Relaxed surfaces of Sn (Fd-3m)

Miller indices refer to the conventional cell with roughly a = 6.5 Å. A slab's termination, or an adsorbate's site, needn't be the most stable one. Unless it was free, the lattice is the bulk crystal's, which may come from another functional.

A (511) slab (Sn24), relaxed in r2SCAN+rVV10:
24
Lattice="4.6191 0 0 -2.3096 12.0009 0 0 0 29.6803" pbc="T T F"
Sn 3.464 4.252 8.259
Sn 3.463 1.383 8.421
Sn -1.157 11.754 8.867
Sn -1.156 8.884 9.234
Sn 1.155 4.18 10.013
Sn 1.153 8.791 10.968
Sn 1.156 1.582 11.172
Sn 1.154 6.163 12.059
Sn 3.465 1.048 12.719
Sn 1.156 10.312 13.366
Sn 3.463 5.649 13.657
Sn 3.464 3.03 14.733
Sn -1.154 9.86 14.947
Sn -1.153 7.241 16.024
Sn 1.153 2.578 16.314
Sn -1.155 11.842 16.961
Sn 1.156 6.727 17.622
Sn 1.154 11.308 18.509
Sn 1.157 4.099 18.713
Sn 1.155 8.71 19.668
Sn 3.466 4.006 20.446
Sn 3.467 1.136 20.814
Sn -1.153 11.507 21.26
Sn -1.154 8.638 21.421
